Relaxed structures from a DFT study of Cl at the coincidence interface of Cu(111) with Al-terminated α-Al2O3(0001)

They can include metastable forms and reference structures, such as a clean host or a free molecule. Learned potentials proposed many of the starting structures, and made any amorphous part.

A periodic cell (Al32ClCu94O48), relaxed in r2SCAN with the first 29 atoms held:
175
Lattice="8.8491 2.1896 0 -6.3208 6.5688 0 0 0 25.072" pbc="T T T"
O 0.329 1.472 20.946
O -5.209 5.547 20.946
O 1.09 8.306 20.946
O -2.054 2.278 20.986
O 4.766 2.576 20.965
O 2.378 3.343 20.965
O -0.176 3.919 20.971
O -2.837 4.761 20.971
O 4.236 5.027 20.965
O 1.584 5.838 20.986
O -0.777 6.645 20.971
O -3.319 7.209 20.986
Al 1.89 1.812 21.514
Al 6.335 2.918 21.514
Al -1.263 5.108 21.515
Al 3.155 6.215 21.514
Cu -2.489 2.88 23.58
Cu 0.013 2.957 23.582
Cu -3.765 5.079 23.582
Cu 1.279 5.161 23.58
Cu -2.58 7.284 23.58
Cu -0.038 7.289 23.582
Cu 2.517 2.939 23.73
Cu 5.046 2.898 23.73
Cu 3.817 5.109 23.73
Cu 1.235 0.764 23.788
Cu 7.571 2.875 23.788
Cu 2.574 7.307 23.788
Cu -1.263 5.108 23.91
Cu 3.798 2.149 0.64
Cu -1.226 2.186 0.634
Cu 5.096 4.336 0.644
Cu 2.556 4.364 0.646
Cu -3.752 6.511 0.623
Cu 1.258 6.535 0.633
Cu 6.336 2.132 0.67
Cu 1.27 2.176 0.674
Cu -2.535 4.308 0.67
Cu 0.071 4.34 0.661
Cu 3.841 6.543 0.665
Cu -1.255 6.585 0.675
Cu 2.55 8.728 0.713
Cu 0.041 1.402 2.715
Cu 2.565 1.387 2.68
Cu 5.092 1.41 2.718
Cu -1.219 3.594 2.694
Cu 1.319 3.587 2.711
Cu 3.836 3.583 2.687
Cu 6.373 3.585 2.693
Cu -5.008 5.769 2.703
Cu -2.482 5.773 2.692
Cu 0.035 5.777 2.692
Cu 2.569 5.782 2.681
Cu 5.095 5.761 2.711
Cu 1.302 7.961 2.715
Cu 1.326 0.627 4.743
Cu 0.053 2.829 4.74
Cu 2.595 2.821 4.741
Cu -3.723 5.018 4.737
Cu 1.323 5.026 4.736
Cu 3.854 5.01 4.741
Cu -2.475 7.211 4.75
Cu 0.058 7.212 4.749
Cu 2.59 7.2 4.747
Cu -2.462 2.826 4.753
Cu 5.117 2.834 4.762
Cu 7.644 2.829 4.767
Cu -1.205 5.027 4.754
Cu 1.335 2.047 6.757
Cu -1.189 2.062 6.828
Cu 3.861 2.073 6.819
Cu 6.396 2.072 6.821
Cu -2.446 4.268 6.798
Cu 0.073 4.257 6.774
Cu 2.609 4.263 6.77
Cu 5.142 4.257 6.813
Cu -3.709 6.442 6.806
Cu 3.888 6.447 6.77
Cu -1.188 6.467 6.798
Cu 1.337 6.456 6.8
Cu 2.606 8.617 6.797
Cu 1.372 3.445 8.746
Cu 0.098 1.259 8.825
Cu -1.187 3.501 8.844
Cu 3.875 3.511 8.845
Cu -4.934 5.685 8.841
Cu 0.088 5.681 8.822
Cu 2.654 5.718 8.802
Cu 5.175 5.685 8.835
Cu 2.607 1.29 8.869
Cu 5.116 1.336 8.874
Cu 6.414 3.492 8.927
Cu -2.397 5.712 8.864
Cu 1.354 7.891 8.884
Cu 0.153 2.724 10.746
Cu 1.434 4.747 10.685
Cu -3.61 4.878 10.841
Cu -0.045 7.194 10.827
Cu 2.672 2.696 10.909
Cu -1.159 4.869 10.93
Cu 3.976 4.936 10.862
Cu 2.795 7.224 10.877
Cu 1.364 0.579 10.996
Cu -2.427 2.736 11.046
Cu 5.137 2.74 10.993
Cu 7.732 2.808 11.021
Cu -2.458 7.104 11.048
Cl 1.353 6.224 12.258
Cu -0.784 2.484 12.833
Cu 3.817 3.606 12.838
Cu -3.815 6.015 12.843
Al 8.809 2.186 13.739
Al -3.179 3.313 13.666
Al -1.841 7.669 13.691
Al 1.231 4.451 13.887
O 3.367 2.281 14.335
O 0.756 2.865 14.293
O -4.24 4.503 14.316
O 2.845 4.728 14.345
O -0.324 8.035 14.349
O -1.08 1.208 14.377
O -1.627 3.635 14.358
O 5.191 3.991 14.352
O -2.403 6.177 14.363
O -4.787 6.928 14.356
O 0.138 5.569 14.473
O 2.059 7.293 14.472
Al 1.892 1.849 15.286
Al 6.299 2.924 15.309
Al -1.301 5.125 15.343
Al 3.168 6.233 15.326
Al -0.655 2.568 15.645
Al 3.796 3.666 15.636
Al -3.803 5.863 15.638
Al 0.615 6.957 15.589
O 2.871 0.829 16.548
O 0.514 1.497 16.539
O 2.272 3.21 16.525
O 7.284 1.915 16.57
O 4.927 2.599 16.564
O -0.304 4.081 16.581
O 6.697 4.294 16.558
O -2.661 4.782 16.561
O 4.142 5.196 16.553
O 1.781 5.873 16.566
O -0.885 6.486 16.583
O 3.573 7.578 16.582
Al 4.418 1.108 17.471
Al 8.838 2.197 17.457
Al -3.168 3.294 17.476
Al 1.254 4.396 17.47
Al 1.889 1.832 17.903
Al 6.316 2.924 17.911
Al -1.268 5.124 17.924
Al 3.153 6.21 17.915
O -0.979 1.048 18.764
O 3.441 2.138 18.769
O 0.852 3.023 18.763
O -1.782 3.621 18.778
O 5.277 4.117 18.775
O -4.14 4.322 18.773
O 2.647 4.708 18.773
O 0.285 5.418 18.783
O -2.314 6.309 18.779
O -4.937 6.904 18.763
O 2.112 7.4 18.768
O -0.518 7.997 18.775
Al -0.636 2.558 19.799
Al 3.792 3.651 19.809
Al -3.794 5.844 19.801
Al 0.632 6.935 19.802
Al 0 0.002 20.023
Al 4.43 1.101 20.04
Al 1.266 4.371 20.04
Al 5.68 5.478 20.042

A periodic cell (Al32ClCu94O48), relaxed in r2SCAN with the first 29 atoms held:
175
Lattice="8.8491 2.1896 0 -6.3208 6.5688 0 0 0 25.072" pbc="T T T"
O 0.329 1.472 20.946
O -5.209 5.547 20.946
O 1.09 8.306 20.946
O -2.054 2.278 20.986
O 4.766 2.576 20.965
O 2.378 3.343 20.965
O -0.176 3.919 20.971
O -2.837 4.761 20.971
O 4.236 5.027 20.965
O 1.584 5.838 20.986
O -0.777 6.645 20.971
O -3.319 7.209 20.986
Al 1.89 1.812 21.514
Al 6.335 2.918 21.514
Al -1.263 5.108 21.515
Al 3.155 6.215 21.514
Cu -2.489 2.88 23.58
Cu 0.013 2.957 23.582
Cu -3.765 5.079 23.582
Cu 1.279 5.161 23.58
Cu -2.58 7.284 23.58
Cu -0.038 7.289 23.582
Cu 2.517 2.939 23.73
Cu 5.046 2.898 23.73
Cu 3.817 5.109 23.73
Cu 1.235 0.764 23.788
Cu 7.571 2.875 23.788
Cu 2.574 7.307 23.788
Cu -1.263 5.108 23.91
Cu -1.254 2.187 0.632
Cu 3.773 2.151 0.634
Cu 5.067 4.335 0.642
Cu 2.53 4.368 0.643
Cu -3.78 6.51 0.621
Cu 1.232 6.536 0.627
Cu 6.315 2.133 0.665
Cu 1.243 2.179 0.667
Cu -2.561 4.307 0.656
Cu 0.046 4.341 0.66
Cu 3.813 6.544 0.664
Cu -1.285 6.588 0.668
Cu 2.526 8.73 0.713
Cu -0.012 1.407 2.711
Cu 2.513 1.391 2.67
Cu 5.041 1.412 2.704
Cu -1.269 3.599 2.684
Cu 1.267 3.593 2.7
Cu 3.785 3.584 2.681
Cu 6.325 3.585 2.684
Cu -5.058 5.772 2.703
Cu -2.535 5.771 2.674
Cu -0.016 5.783 2.686
Cu 2.52 5.789 2.679
Cu 5.045 5.761 2.697
Cu 1.253 7.966 2.712
Cu 1.247 0.637 4.732
Cu -2.529 2.828 4.732
Cu -0.023 2.841 4.735
Cu 2.51 2.833 4.724
Cu 5.048 2.834 4.741
Cu -3.8 5.011 4.723
Cu -1.284 5.032 4.739
Cu 1.25 5.037 4.724
Cu 3.781 5.014 4.73
Cu -2.551 7.206 4.718
Cu -0.016 7.218 4.742
Cu 7.572 2.835 4.768
Cu 2.518 7.212 4.753
Cu 3.758 2.076 6.747
Cu -1.28 2.075 6.829
Cu 1.227 2.073 6.752
Cu 6.299 2.08 6.818
Cu -2.54 4.262 6.778
Cu -0.024 4.281 6.757
Cu 2.51 4.278 6.761
Cu 5.059 4.258 6.779
Cu -3.818 6.422 6.758
Cu 3.784 6.444 6.774
Cu -1.294 6.474 6.779
Cu 1.24 6.468 6.797
Cu 2.514 8.635 6.812
Cu 2.472 1.23 8.733
Cu 4.963 1.353 8.817
Cu -1.287 3.537 8.83
Cu 1.242 3.534 8.76
Cu 3.781 3.522 8.773
Cu -2.534 5.699 8.833
Cu -0.059 5.712 8.807
Cu 2.508 5.722 8.825
Cu 5.077 5.685 8.809
Cu -0.005 1.279 8.866
Cu 6.326 3.506 8.924
Cu -5.092 5.658 8.859
Cu 1.238 7.909 8.88
Cu 2.492 2.505 10.612
Cu -0.001 2.769 10.728
Cu -3.782 4.905 10.821
Cu 3.904 5.03 10.781
Cu 1.111 5.117 10.823
Cu -0.152 7.2 10.775
Cu 5.037 2.748 10.896
Cu 1.203 0.488 11.028
Cu -2.514 2.758 11.029
Cu -1.316 4.918 10.993
Cu -2.548 7.084 11.007
Cu 2.473 7.187 10.98
Cu 7.578 2.757 11.153
Cl 2.52 3.962 12.178
Cu -0.875 2.456 12.834
Cu -3.78 6.024 12.846
Cu 0.818 6.976 12.822
Al -0.002 0.01 13.667
Al 4.412 1.18 13.706
Al 5.631 5.45 13.699
Al 1.31 4.357 14.046
O -1.637 3.626 14.34
O -4.231 4.503 14.324
O 0.18 5.59 14.315
O -2.383 6.196 14.343
O -0.324 8.004 14.326
O -1.068 1.17 14.378
O 3.325 2.293 14.386
O 0.722 2.811 14.352
O 5.199 3.949 14.357
O -4.781 6.907 14.373
O 2.05 7.264 14.386
O 2.837 4.776 14.555
Al 1.901 1.824 15.326
Al 6.301 2.931 15.301
Al -1.281 5.126 15.28
Al 3.191 6.253 15.368
Al -0.645 2.547 15.646
Al 3.808 3.665 15.595
Al -3.782 5.857 15.634
Al 0.629 6.958 15.642
O -0.266 4.105 16.521
O -2.633 4.778 16.544
O -0.877 6.481 16.542
O 2.875 0.804 16.573
O 0.517 1.491 16.567
O 7.3 1.914 16.556
O 4.944 2.588 16.559
O 2.286 3.194 16.568
O 6.716 4.291 16.568
O 4.158 5.202 16.599
O 1.77 5.905 16.599
O 3.572 7.59 16.571
Al -0.003 0.009 17.472
Al 4.423 1.108 17.467
Al -3.153 3.295 17.477
Al 1.272 4.392 17.478
Al 1.896 1.835 17.916
Al 6.316 2.927 17.909
Al -1.262 5.122 17.903
Al 3.17 6.203 17.933
O -0.98 1.042 18.768
O 3.451 2.135 18.778
O 0.849 3.025 18.768
O -1.77 3.622 18.767
O 5.285 4.116 18.784
O -4.126 4.332 18.779
O 2.648 4.71 18.787
O 0.285 5.416 18.775
O -2.302 6.306 18.771
O -4.932 6.904 18.773
O 2.122 7.399 18.772
O -0.51 7.991 18.764
Al -0.635 2.556 19.8
Al 3.795 3.65 19.812
Al -3.788 5.846 19.803
Al 0.635 6.933 19.8
Al 0.001 0.001 20.028
Al 4.433 1.101 20.038
Al 1.265 4.37 20.044
Al 5.682 5.479 20.042

A periodic cell (Al32ClCu95O48), relaxed in r2SCAN with the first 29 atoms held:
176
Lattice="8.8491 2.1896 0 -6.3208 6.5688 0 0 0 25.072" pbc="T T T"
O 0.329 1.472 20.946
O -5.209 5.547 20.946
O 1.09 8.306 20.946
O -2.054 2.278 20.986
O 4.766 2.576 20.965
O 2.378 3.343 20.965
O -0.176 3.919 20.971
O -2.837 4.761 20.971
O 4.236 5.027 20.965
O 1.584 5.838 20.986
O -0.777 6.645 20.971
O -3.319 7.209 20.986
Al 1.89 1.812 21.514
Al 6.335 2.918 21.514
Al -1.263 5.108 21.515
Al 3.155 6.215 21.514
Cu -2.489 2.88 23.58
Cu 0.013 2.957 23.582
Cu -3.765 5.079 23.582
Cu 1.279 5.161 23.58
Cu -2.58 7.284 23.58
Cu -0.038 7.289 23.582
Cu 2.517 2.939 23.73
Cu 5.046 2.898 23.73
Cu 3.817 5.109 23.73
Cu 1.235 0.764 23.788
Cu 7.571 2.875 23.788
Cu 2.574 7.307 23.788
Cu -1.263 5.108 23.91
Cu -1.292 2.221 0.625
Cu 3.735 2.188 0.637
Cu 2.489 4.404 0.631
Cu 5.029 4.37 0.641
Cu -3.816 6.546 0.626
Cu 1.192 6.574 0.617
Cu 1.203 2.213 0.661
Cu 6.276 2.171 0.662
Cu 8.812 2.194 0.709
Cu -2.6 4.345 0.652
Cu 0.01 4.374 0.67
Cu -1.325 6.622 0.656
Cu 3.777 6.579 0.668
Cu -0.084 1.474 2.704
Cu 2.439 1.457 2.671
Cu 4.964 1.479 2.692
Cu -1.339 3.66 2.679
Cu 1.196 3.655 2.699
Cu 3.706 3.656 2.674
Cu 6.248 3.653 2.675
Cu -5.129 5.844 2.704
Cu -2.605 5.837 2.672
Cu 4.972 5.832 2.695
Cu -0.088 5.851 2.675
Cu 2.442 5.854 2.667
Cu 1.176 8.033 2.696
Cu 1.141 0.743 4.744
Cu -2.638 2.929 4.721
Cu -0.119 2.933 4.738
Cu 2.403 2.927 4.728
Cu 4.929 2.936 4.722
Cu 7.46 2.936 4.741
Cu -3.906 5.12 4.721
Cu -1.383 5.122 4.725
Cu 1.139 5.13 4.716
Cu 3.667 5.121 4.719
Cu -2.656 7.301 4.715
Cu -0.129 7.315 4.721
Cu 2.402 7.314 4.723
Cu 3.615 2.187 6.749
Cu 2.365 4.401 6.745
Cu 4.91 4.391 6.749
Cu 3.632 6.595 6.743
Cu -1.42 2.208 6.8
Cu 1.103 2.196 6.795
Cu 6.149 2.212 6.768
Cu 8.676 2.202 6.78
Cu -2.686 4.401 6.759
Cu -0.164 4.398 6.762
Cu -3.956 6.582 6.779
Cu -1.428 6.583 6.762
Cu 1.089 6.596 6.764
Cu 3.594 3.635 8.733
Cu 4.828 1.471 8.776
Cu -1.506 3.703 8.824
Cu 1.085 3.685 8.784
Cu 6.148 3.684 8.845
Cu -0.222 5.843 8.808
Cu 4.874 5.842 8.758
Cu -5.27 5.868 8.809
Cu -2.727 5.874 8.822
Cu 2.329 5.876 8.765
Cu 1.037 8.07 8.823
Cu -0.175 1.452 8.852
Cu 2.314 1.479 8.887
Cu 4.875 2.875 10.747
Cu -0.295 2.995 10.705
Cu -4.015 5.071 10.744
Cu 3.594 5.066 10.667
Cu 0.976 5.269 10.834
Cu -0.309 7.341 10.821
Cu -2.722 7.327 10.924
Cu 2.254 7.351 10.853
Cu 1.019 0.663 11.037
Cu 7.389 2.933 10.99
Cu -1.551 5.13 10.977
Cu 6.034 5.086 11.146
Cl 1.797 3.338 11.862
Cu 3.533 6.401 12.609
Cu 4.164 3.896 12.71
Cu -0.977 2.322 12.79
Cu -3.742 6.202 12.763
Cu 0.823 6.855 12.796
Al 0.032 0.022 13.653
Al 4.465 1.127 13.652
Al -3.103 3.3 13.74
Al 1.305 4.292 13.873
O 0.239 5.551 14.335
O -2.356 6.162 14.335
O -0.289 7.988 14.32
O -1.042 1.153 14.397
O 3.392 2.292 14.35
O 0.765 2.807 14.448
O -1.549 3.617 14.369
O 5.247 3.978 14.431
O -4.216 4.461 14.374
O 2.88 4.753 14.354
O -4.745 6.9 14.384
O 2.102 7.255 14.376
Al 1.941 1.817 15.332
Al 6.347 2.893 15.33
Al -1.24 5.117 15.3
Al 3.189 6.204 15.39
Al 3.832 3.636 15.632
Al -3.765 5.85 15.637
Al 0.649 6.933 15.628
Al -0.599 2.54 15.67
O -2.622 4.762 16.54
O -0.852 6.47 16.542
O 2.907 0.799 16.564
O 0.551 1.471 16.59
O 7.327 1.882 16.558
O 4.971 2.566 16.564
O 2.321 3.194 16.559
O -0.261 4.095 16.565
O 6.74 4.272 16.577
O 4.16 5.171 16.582
O 1.796 5.86 16.561
O 3.586 7.563 16.577
Al -3.138 3.28 17.48
Al 1.283 4.374 17.485
Al -6.304 6.562 17.481
Al -1.875 7.658 17.478
Al 1.908 1.819 17.928
Al 6.331 2.917 17.927
Al -1.247 5.105 17.915
Al 3.18 6.198 17.948
O -0.966 1.034 18.77
O 3.462 2.128 18.775
O 0.863 3.017 18.769
O -1.765 3.611 18.773
O 5.289 4.11 18.779
O -4.115 4.321 18.772
O 2.657 4.702 18.781
O 0.301 5.414 18.774
O -2.292 6.297 18.769
O -4.92 6.889 18.776
O 2.126 7.389 18.769
O -0.5 7.982 18.767
Al -0.63 2.553 19.808
Al 3.798 3.646 19.82
Al -3.783 5.841 19.811
Al 0.638 6.929 19.811
Al 4.435 1.099 20.046
Al 1.267 4.369 20.05
Al 5.685 5.475 20.049
Al -6.317 6.568 20.036

A periodic cell (Al32Cu95O48), relaxed in r2SCAN with the first 29 atoms held:
175
Lattice="8.8491 2.1896 0 -6.3208 6.5688 0 0 0 25.072" pbc="T T T"
O 0.329 1.472 20.946
O -5.209 5.547 20.946
O 1.09 8.306 20.946
O -2.054 2.278 20.986
O 4.766 2.576 20.965
O 2.378 3.343 20.965
O -0.176 3.919 20.971
O -2.837 4.761 20.971
O 4.236 5.027 20.965
O 1.584 5.838 20.986
O -0.777 6.645 20.971
O -3.319 7.209 20.986
Al 1.89 1.812 21.514
Al 6.335 2.918 21.514
Al -1.263 5.108 21.515
Al 3.155 6.215 21.514
Cu -2.489 2.88 23.58
Cu 0.013 2.957 23.582
Cu -3.765 5.079 23.582
Cu 1.279 5.161 23.58
Cu -2.58 7.284 23.58
Cu -0.038 7.289 23.582
Cu 2.517 2.939 23.73
Cu 5.046 2.898 23.73
Cu 3.817 5.109 23.73
Cu 1.235 0.764 23.788
Cu 7.571 2.875 23.788
Cu 2.574 7.307 23.788
Cu -1.263 5.108 23.91
Cu -1.245 2.211 0.644
Cu -3.772 6.539 0.643
Cu 1.24 6.562 0.643
Cu 1.252 2.202 0.686
Cu 3.781 2.179 0.656
Cu 6.319 2.162 0.683
Cu -2.554 4.336 0.682
Cu 0.051 4.368 0.682
Cu 2.535 4.391 0.657
Cu 5.074 4.364 0.657
Cu -6.316 6.564 0.729
Cu -1.277 6.609 0.682
Cu 3.821 6.571 0.683
Cu 2.53 1.44 2.711
Cu 0.006 1.456 2.743
Cu 5.054 1.459 2.734
Cu -1.253 3.643 2.72
Cu 1.282 3.639 2.738
Cu 3.797 3.638 2.714
Cu 6.335 3.637 2.709
Cu -5.043 5.825 2.739
Cu -2.518 5.82 2.716
Cu 0 5.83 2.718
Cu 2.53 5.836 2.707
Cu 5.057 5.816 2.735
Cu 1.264 8.014 2.738
Cu 1.275 0.715 4.798
Cu -2.516 2.901 4.78
Cu 0.004 2.905 4.795
Cu 2.532 2.902 4.783
Cu 5.059 2.907 4.779
Cu 7.589 2.909 4.794
Cu -3.781 5.095 4.782
Cu -1.252 5.094 4.79
Cu 1.27 5.101 4.779
Cu 3.793 5.094 4.778
Cu -2.525 7.276 4.777
Cu 0.002 7.285 4.786
Cu 2.532 7.285 4.788
Cu 3.781 2.16 6.828
Cu 6.318 2.176 6.842
Cu -2.512 4.364 6.833
Cu 0.013 4.357 6.85
Cu 2.537 4.37 6.836
Cu 5.066 4.351 6.829
Cu -1.256 6.544 6.849
Cu 3.802 6.559 6.828
Cu 2.533 8.746 6.847
Cu -1.263 2.17 6.877
Cu 1.267 2.172 6.861
Cu -3.78 6.55 6.867
Cu 1.265 6.555 6.851
Cu 5.086 5.795 8.836
Cu 0.007 1.431 8.934
Cu 5.02 1.436 8.862
Cu -1.266 3.639 8.915
Cu 3.802 3.588 8.857
Cu 1.319 3.655 8.897
Cu -5.059 5.824 8.904
Cu -2.507 5.809 8.935
Cu 0.016 5.783 8.918
Cu 2.543 5.845 8.899
Cu 1.261 8.034 8.889
Cu 2.508 1.426 8.955
Cu 6.323 3.617 8.959
Cu 0.109 2.989 10.847
Cu 3.879 4.978 10.807
Cu -0.091 7.311 10.802
Cu -3.823 4.952 10.868
Cu 5.056 2.849 11
Cu 2.557 2.893 11.012
Cu 2.464 7.366 10.964
Cu 1.246 0.707 11.081
Cu -2.493 2.882 11.059
Cu 7.607 2.926 11.09
Cu -1.251 5.086 11.068
Cu 1.343 5.12 11.108
Cu -2.54 7.265 11.05
Cu 3.212 6.028 12.735
Cu -3.768 6.123 12.833
Cu 0.769 6.849 12.849
Cu -0.821 2.446 12.851
Al -0.003 0.02 13.641
Al 4.419 1.178 13.659
Al 1.281 4.329 13.66
Al 5.673 5.415 13.665
O 3.317 2.288 14.333
O 0.743 2.837 14.312
O -1.629 3.616 14.346
O 5.211 3.929 14.348
O -4.243 4.448 14.308
O 2.812 4.773 14.333
O 0.221 5.533 14.35
O -2.38 6.189 14.335
O -0.311 7.977 14.301
O -1.063 1.164 14.38
O -4.787 6.891 14.38
O 2.079 7.264 14.384
Al 1.896 1.839 15.294
Al 6.308 2.908 15.297
Al -1.268 5.114 15.276
Al 3.169 6.201 15.387
Al 3.802 3.638 15.522
Al -0.638 2.554 15.638
Al -3.786 5.856 15.63
Al 0.625 6.925 15.632
O 0.522 1.489 16.55
O 7.303 1.89 16.543
O 4.94 2.572 16.531
O 2.291 3.204 16.52
O -0.285 4.092 16.541
O -2.646 4.765 16.528
O 4.142 5.164 16.549
O -0.879 6.468 16.538
O 2.874 0.807 16.557
O 6.718 4.275 16.56
O 1.779 5.875 16.574
O 3.571 7.565 16.566
Al -0.001 0.003 17.46
Al 4.423 1.101 17.457
Al 1.267 4.373 17.458
Al 5.686 5.467 17.457
Al 1.9 1.827 17.899
Al 6.315 2.92 17.9
Al -1.264 5.109 17.901
Al 3.162 6.197 17.937
O -0.979 1.036 18.759
O 3.45 2.132 18.767
O 0.854 3.017 18.756
O -1.777 3.613 18.765
O 5.279 4.11 18.77
O -4.129 4.32 18.764
O 2.648 4.7 18.775
O 0.288 5.412 18.768
O -2.304 6.3 18.765
O -4.933 6.897 18.762
O 2.118 7.394 18.766
O -0.511 7.987 18.757
Al -0.635 2.554 19.796
Al 3.794 3.647 19.81
Al -3.789 5.843 19.8
Al 0.632 6.93 19.8
Al 0.001 0.001 20.025
Al 4.432 1.099 20.035
Al 1.265 4.369 20.038
Al 5.683 5.476 20.038

A slab (Al32ClCu94O48), relaxed in r2SCAN with the first 29 atoms held:
175
Lattice="8.8491 2.1896 0 -6.3208 6.5688 0 0 0 36.88" pbc="T T F"
O 0.33 1.472 13.375
O -2.054 2.278 13.415
O 4.767 2.576 13.393
O 2.378 3.343 13.393
O -0.175 3.919 13.4
O -2.837 4.761 13.4
O 4.237 5.027 13.393
O -5.208 5.547 13.375
O 1.584 5.838 13.415
O -0.777 6.645 13.4
O -3.318 7.209 13.415
O 1.09 8.306 13.375
Al 1.89 1.812 13.943
Al 6.336 2.918 13.943
Al -1.263 5.108 13.944
Al 3.155 6.215 13.943
Cu -2.489 2.88 16.008
Cu 0.013 2.957 16.011
Cu -3.764 5.079 16.011
Cu 1.28 5.161 16.008
Cu -2.579 7.284 16.008
Cu -0.038 7.289 16.011
Cu 1.235 0.764 16.216
Cu 2.517 2.939 16.158
Cu 5.047 2.898 16.158
Cu 7.571 2.875 16.216
Cu 3.818 5.109 16.158
Cu 2.575 7.307 16.216
Cu -1.263 5.108 16.338
Al -3.159 3.283 6.5
Al 1.266 4.379 6.5
Al -6.319 6.568 6.5
Al -1.895 7.663 6.5
O -1.109 1.205 6.766
O 3.316 2.299 6.766
O 0.777 2.815 6.766
O -1.56 3.643 6.768
O 5.201 3.909 6.766
O -4.268 4.489 6.766
O 2.864 4.737 6.766
O 0.155 5.583 6.768
O -2.383 6.099 6.768
O -4.721 6.927 6.766
O 2.041 7.194 6.766
O -0.297 8.021 6.766
Al 1.898 1.824 7.718
Al 6.322 2.919 7.718
Al -1.263 5.108 7.72
Al 3.162 6.203 7.718
Al -0.631 2.554 7.954
Al 3.794 3.649 7.954
Al -3.791 5.838 7.954
Al 0.633 6.933 7.954
O 2.886 0.793 8.974
O 0.511 1.485 8.972
O 7.309 1.888 8.972
O 4.935 2.58 8.975
O 2.298 3.195 8.975
O -0.276 4.077 8.976
O 6.721 4.29 8.974
O -2.649 4.77 8.976
O 4.149 5.171 8.975
O 1.775 5.863 8.974
O -0.863 6.478 8.976
O 3.561 7.573 8.972
Al -3.159 3.284 9.879
Al 1.265 4.378 9.879
Al -6.319 6.568 9.873
Al -1.894 7.663 9.879
Al 1.899 1.825 10.303
Al 6.32 2.919 10.303
Al -1.263 5.108 10.306
Al 3.162 6.201 10.303
O -0.982 1.035 11.194
O 3.445 2.126 11.204
O 0.86 3.013 11.196
O -1.775 3.619 11.204
O 5.287 4.108 11.203
O -4.139 4.317 11.196
O 2.65 4.712 11.203
O 0.284 5.409 11.204
O -2.297 6.297 11.204
O -4.931 6.902 11.194
O 2.124 7.388 11.194
O -0.51 7.995 11.196
Al -0.633 2.554 12.204
Al 3.794 3.649 12.213
Al -3.79 5.84 12.204
Al 0.634 6.931 12.204
Al -6.319 6.568 12.437
Al 4.432 1.099 12.451
Al 1.266 4.37 12.451
Al 5.683 5.476 12.451
Cu -1.249 2.213 18.142
Cu -3.774 6.541 18.142
Cu 1.237 6.564 18.142
Cu 1.249 2.204 18.184
Cu 3.778 2.181 18.16
Cu 6.317 2.164 18.184
Cu -2.557 4.338 18.183
Cu 0.049 4.37 18.183
Cu 2.534 4.394 18.16
Cu 5.072 4.364 18.16
Cu -6.319 6.566 18.236
Cu -1.28 6.61 18.184
Cu 3.817 6.572 18.183
Cu 2.521 1.442 20.214
Cu -0.001 1.461 20.247
Cu 5.049 1.462 20.241
Cu -1.258 3.647 20.221
Cu 1.277 3.642 20.241
Cu 3.793 3.641 20.222
Cu 6.333 3.639 20.215
Cu -5.048 5.827 20.246
Cu -2.527 5.823 20.221
Cu -0.007 5.833 20.222
Cu 2.524 5.842 20.215
Cu 5.051 5.819 20.24
Cu 1.257 8.015 20.245
Cu 1.259 0.718 22.306
Cu -2.523 2.908 22.283
Cu -0.002 2.918 22.299
Cu 2.527 2.906 22.289
Cu 5.057 2.914 22.29
Cu 7.585 2.91 22.306
Cu -3.79 5.096 22.298
Cu -1.267 5.1 22.298
Cu 1.259 5.11 22.284
Cu 3.785 5.102 22.288
Cu -2.538 7.284 22.283
Cu -0.01 7.287 22.298
Cu 2.523 7.293 22.306
Cu 3.786 2.173 24.338
Cu 2.516 4.373 24.339
Cu 5.055 4.374 24.338
Cu -1.261 2.181 24.367
Cu 1.253 2.18 24.357
Cu 6.317 2.176 24.357
Cu -2.528 4.363 24.36
Cu -0.003 4.379 24.36
Cu -3.803 6.551 24.369
Cu -1.28 6.557 24.361
Cu 1.252 6.568 24.368
Cu 3.788 6.563 24.357
Cu 2.522 8.749 24.395
Cu 2.518 1.439 26.402
Cu 5.042 1.444 26.405
Cu -1.258 3.635 26.428
Cu 1.259 3.638 26.406
Cu 3.784 3.633 26.371
Cu 6.319 3.634 26.4
Cu -2.542 5.81 26.429
Cu -0.016 5.834 26.428
Cu 2.517 5.828 26.401
Cu 5.052 5.818 26.404
Cu 0.001 1.45 26.458
Cu -5.064 5.811 26.457
Cu 1.246 8.017 26.458
Cu 2.496 2.879 28.431
Cu 5.082 2.893 28.429
Cu 3.777 5.124 28.427
Cu 1.266 0.697 28.502
Cu -2.508 2.912 28.463
Cu 0.01 2.918 28.505
Cu 7.586 2.917 28.503
Cu -3.794 5.068 28.504
Cu -1.272 5.091 28.478
Cu 1.234 5.111 28.465
Cu -2.541 7.253 28.468
Cu -0.03 7.287 28.504
Cu 2.503 7.28 28.502
Cu 2.487 4.364 30.348
Cu 5.067 4.398 30.347
Cu 3.808 2.148 30.35
Cl 3.787 3.642 32.131
